Relaxed structures: P63/mmc Hf(10-11) on R-3m CuAlO2(11-20)

3 cells of Hf(10-11) on 2 of CuAlO2(11-20), with [11-2-3] along [1-10-1]; the film is strained by +2.8% and −1.4% in the plane and −0.5% along its normal. The learned potential PET-MAD placed the film on the substrate, for up to three pairs of terminations. DFT then relaxed up to 6 Å on each side of the interface, with the rest of the substrate held and the rest of the film rigid, and the same atoms of each slab alone.

The interface (Al26Cu26Hf30O52), relaxed in r2SCAN+rVV10:
134
Lattice="1.6364 5.6484 0 -9.8183 0 0 0 0 43.2" pbc="T T F"
O -5.091 1.855 7.089
O -0.182 1.855 7.089
O -7.998 3.781 7.085
O -3.089 3.781 7.085
Cu -8.181 5.642 7.147
Cu -3.272 5.642 7.147
Al -6.545 2.819 7.336
Al -1.636 2.819 7.336
Al -4.092 2.822 8.418
Al 0.817 2.822 8.418
O -7.417 1.834 8.572
O -2.507 1.834 8.572
O -5.675 3.81 8.57
O -0.766 3.81 8.57
Cu -5.729 5.646 8.614
Cu -0.82 5.646 8.614
O -4.924 1.864 9.95
O -0.014 1.864 9.95
O -8.169 3.783 9.948
O -3.26 3.783 9.948
Al -6.547 2.824 10.016
Al -1.637 2.824 10.016
Cu -8.181 5.648 9.959
Cu -3.271 5.648 9.959
Cu -7.363 0 11.397
Cu -2.454 0 11.397
O -7.367 1.856 11.398
O -2.458 1.856 11.398
Al -4.092 2.825 11.364
Al 0.817 2.825 11.364
O -5.725 3.791 11.398
O -0.816 3.791 11.398
Cu -4.909 0 12.807
Cu 0 0 12.807
O -4.909 1.862 12.807
O 0 1.862 12.807
Al -6.546 2.824 12.807
Al -1.636 2.824 12.807
O -8.182 3.786 12.807
O -3.273 3.786 12.807
Cu -7.364 0 14.224
Cu -2.455 0 14.224
O -7.364 1.862 14.224
O -2.455 1.862 14.224
Al -4.091 2.824 14.224
Al 0.818 2.824 14.224
O -5.727 3.786 14.224
O -0.818 3.786 14.224
Cu -4.909 0 15.641
Cu 0 0 15.641
O -4.909 1.862 15.641
O 0 1.862 15.641
Al -6.546 2.824 15.641
Al -1.636 2.824 15.641
O -8.182 3.786 15.641
O -3.273 3.786 15.641
Cu -7.364 0 17.058
Cu -2.455 0 17.058
O -7.364 1.862 17.058
O -2.455 1.862 17.058
Al -4.091 2.824 17.058
Al 0.818 2.824 17.058
O -5.727 3.786 17.058
O -0.818 3.786 17.058
Cu -4.909 0 18.475
Cu 0 0 18.475
O -4.909 1.862 18.475
O 0 1.862 18.475
Al -6.546 2.824 18.475
Al -1.636 2.824 18.475
O -8.182 3.786 18.475
O -3.273 3.786 18.475
O -7.36 1.845 19.902
O -2.473 1.851 19.884
Al -8.997 2.808 19.902
Al -4.103 2.83 19.875
O -5.74 3.78 19.919
O -0.815 3.775 19.894
Cu -5.742 5.637 19.861
Cu -0.817 5.636 19.892
Cu -4.841 0.038 21.226
O -3.245 3.834 21.249
O -0.025 1.812 21.283
O -4.898 1.881 21.345
Al -6.565 2.782 21.349
Al -1.636 2.782 21.282
Cu 1.577 5.605 21.258
O -8.201 3.752 21.358
Al -4.048 3 22.641
O -2.557 1.842 22.717
O -0.857 3.719 22.719
Cu -0.939 5.611 22.703
O -7.418 1.836 22.783
Al 0.758 2.732 22.764
O -5.699 3.71 22.823
O -0.098 1.676 24.021
Al -1.676 2.736 24.128
Al -6.756 2.969 24.054
O -3.343 3.739 24.126
Cu -7.213 0.187 24.192
O -8.301 3.858 24.258
Cu 0.081 5.142 24.969
Cu -2.367 5.212 25.029
O -4.429 1.934 25.526
Hf 0.364 1.321 25.939
Hf -4.544 3.938 25.984
Hf -6.136 1.263 26.4
Hf -7.84 3.839 26.412
Hf -2.843 1.238 26.583
Hf -1.126 3.772 26.956
Hf -2.967 5.408 28.636
Hf -6.067 5.478 28.655
Hf 0.512 5.565 28.724
Hf 0.587 2.459 29.024
Hf -6.032 2.446 29.152
Hf -2.913 2.443 29.246
Hf -7.718 4.215 31.1
Hf -4.445 4.215 31.1
Hf -1.172 4.215 31.1
Hf -7.719 1.151 31.542
Hf -4.446 1.151 31.542
Hf -1.174 1.151 31.542
Hf -6.085 2.949 33.496
Hf -2.813 2.949 33.496
Hf 0.46 2.949 33.496
Hf -7.715 5.52 34.006
Hf -4.442 5.52 34.006
Hf -1.17 5.52 34.006
Hf -7.721 1.778 35.827
Hf -4.449 1.778 35.827
Hf -1.176 1.778 35.827
Hf -6.079 4.307 36.244
Hf -2.806 4.307 36.244
Hf 0.466 4.307 36.244

The strained slab of P63/mmc Hf(10-11) alone (Hf30), relaxed in r2SCAN+rVV10:
30
Lattice="1.6364 5.6484 0 -9.8183 0 0 0 0 23.04" pbc="T T F"
Hf -6.265 1.025 6.571
Hf -2.992 1.025 6.571
Hf 0.281 1.025 6.571
Hf -7.91 3.553 6.99
Hf -4.637 3.553 6.99
Hf -1.365 3.553 6.99
Hf -6.268 5.441 8.869
Hf -2.995 5.441 8.869
Hf 0.278 5.441 8.869
Hf -6.272 2.345 9.321
Hf -2.999 2.345 9.321
Hf 0.274 2.345 9.321
Hf -7.909 4.102 11.298
Hf -4.636 4.102 11.298
Hf -1.363 4.102 11.298
Hf -7.91 1.037 11.74
Hf -4.637 1.037 11.74
Hf -1.364 1.037 11.74
Hf -6.276 2.835 13.693
Hf -3.003 2.835 13.693
Hf 0.27 2.835 13.693
Hf -7.906 5.407 14.203
Hf -4.633 5.407 14.203
Hf -1.36 5.407 14.203
Hf -7.912 1.665 16.024
Hf -4.639 1.665 16.024
Hf -1.366 1.665 16.024
Hf -6.27 4.194 16.442
Hf -2.997 4.194 16.442
Hf 0.276 4.194 16.442
